Relaxed surfaces of Pd4Sb (I4/m)

Miller indices refer to the conventional cell with roughly a = 6.2 Å, c = 4.1 Å. A slab's termination, or an adsorbate's site, needn't be the most stable one. Unless it was free, the lattice is the bulk crystal's, which may come from another functional.

A (121) slab (24 Pd and 6 Sb atoms), relaxed in r2SCAN:
30
Lattice="4.8367 0 0 -2.112 7.1493 0 0 0 25.8649" pbc="T T F"
Sb 3.982 1.157 7.217
Pd 1.665 2.584 7.16
Pd -0.702 4.024 7.238
Pd 1.733 5.429 7.246
Pd -0.646 6.888 7.2
Sb 0.905 4.165 9.448
Pd 0.765 1.301 9.49
Pd 3.204 2.752 9.508
Pd -1.414 5.59 9.51
Pd 1.034 7.048 9.46
Pd 0.127 2.882 11.735
Sb 4.833 0.007 11.765
Pd 2.491 1.404 11.796
Pd 2.589 4.262 11.826
Pd 0.218 5.734 11.784
Pd 1.952 5.881 14.039
Pd 1.69 0.112 14.129
Pd 4.162 1.591 14.069
Sb 1.821 2.988 14.1
Pd -0.513 4.41 14.08
Pd 3.449 0.243 16.356
Pd 1.051 1.693 16.375
Pd 3.507 3.095 16.405
Pd 1.118 4.554 16.355
Sb -1.201 5.979 16.417
Sb 2.671 1.838 18.648
Pd 2.808 4.715 18.619
Pd 0.406 6.12 18.627
Pd 0.151 0.411 18.705
Pd 0.35 3.256 18.665

A (231) slab (56 Pd and 14 Sb atoms), relaxed in r2SCAN with the first 28 atoms held:
70
Lattice="9.6734 0 0 -0.2955 10.402 0 0 0 25.3618" pbc="T T F"
Pd 1.119 5.487 10.617
Pd 5.956 5.487 10.617
Pd 3.498 4.061 10.977
Pd 8.335 4.061 10.977
Pd 1.043 2.688 11.219
Pd 5.88 2.688 11.219
Pd 3.422 1.262 11.578
Pd 8.259 1.262 11.578
Sb 0.613 10.29 11.889
Sb 5.449 10.29 11.889
Pd 2.935 8.917 12.2
Pd 7.772 8.917 12.2
Pd 0.478 7.491 12.56
Pd 5.314 7.491 12.56
Pd 2.86 6.118 12.802
Pd 7.696 6.118 12.802
Pd 0.402 4.692 13.161
Pd 5.239 4.692 13.161
Sb 2.725 3.319 13.472
Sb 7.561 3.319 13.472
Pd 0.211 1.945 13.784
Pd 5.047 1.945 13.784
Pd 2.59 0.519 14.143
Pd 7.426 0.519 14.143
Pd -0.161 9.548 14.385
Pd 4.676 9.548 14.385
Pd 2.219 8.122 14.745
Pd 7.055 8.122 14.745
Sb 9.354 10.244 7.321
Pd 2.011 8.991 7.574
Pd 6.948 9.035 7.614
Pd 4.416 7.634 7.945
Pd 9.284 7.573 7.905
Pd 1.991 6.237 8.128
Pd 6.831 6.287 8.151
Pd 9.171 4.814 8.41
Pd 4.363 4.856 8.396
Sb 1.848 3.497 8.76
Sb 6.681 3.481 8.755
Pd 8.991 2.038 8.901
Pd 4.161 2.12 9.012
Pd 1.724 0.72 9.286
Pd 6.525 0.718 9.313
Pd 3.801 9.785 9.561
Pd 8.6 9.697 9.747
Pd 1.328 8.281 10.049
Pd 6.11 8.321 10.043
Sb 3.632 6.879 10.308
Sb 8.451 6.856 10.31
Sb 4.542 6.73 15.054
Sb 9.397 6.753 15.052
Pd 2.064 5.288 15.319
Pd 6.846 5.328 15.313
Pd 9.248 3.912 15.615
Pd 4.373 3.824 15.801
Pd 1.945 2.488 16.049
Pd 6.746 2.487 16.075
Pd 4.308 1.087 16.35
Pd 9.152 1.169 16.461
Sb 1.493 10.127 16.607
Sb 6.326 10.112 16.602
Pd 3.811 8.753 16.966
Pd 8.677 8.795 16.952
Pd 1.343 7.322 17.211
Pd 6.183 7.372 17.234
Pd 3.758 5.974 17.417
Pd 8.564 6.036 17.457
Pd 1.226 4.574 17.748
Pd 6.163 4.618 17.788
Sb 8.493 3.365 18.041

A (001) slab (24 Pd and 6 Sb atoms), relaxed in r2SCAN:
30
Lattice="6.1646 0 0 0 6.1646 0 0 0 24.7596" pbc="T T F"
Sb 0 0 7.232
Pd 2.408 1.205 7.213
Pd 4.96 2.408 7.213
Pd 1.205 3.757 7.213
Pd 3.757 4.96 7.213
Sb 3.082 3.082 9.124
Pd 4.301 0.64 9.274
Pd 0.64 1.864 9.274
Pd 5.525 4.301 9.274
Pd 1.864 5.525 9.274
Pd 2.438 1.222 11.334
Pd 4.942 2.438 11.334
Pd 1.222 3.727 11.334
Pd 3.727 4.942 11.334
Sb 0 0 11.362
Pd 4.305 0.645 13.426
Pd 0.645 1.86 13.426
Sb 3.082 3.082 13.397
Pd 5.52 4.305 13.426
Pd 1.86 5.52 13.426
Pd 2.442 1.219 15.485
Pd 4.946 2.442 15.485
Pd 1.219 3.722 15.485
Pd 3.722 4.946 15.485
Sb 0 0 15.635
Pd 4.287 0.675 17.547
Pd 0.675 1.878 17.547
Sb 3.082 3.082 17.528
Pd 5.49 4.287 17.547
Pd 1.878 5.49 17.547
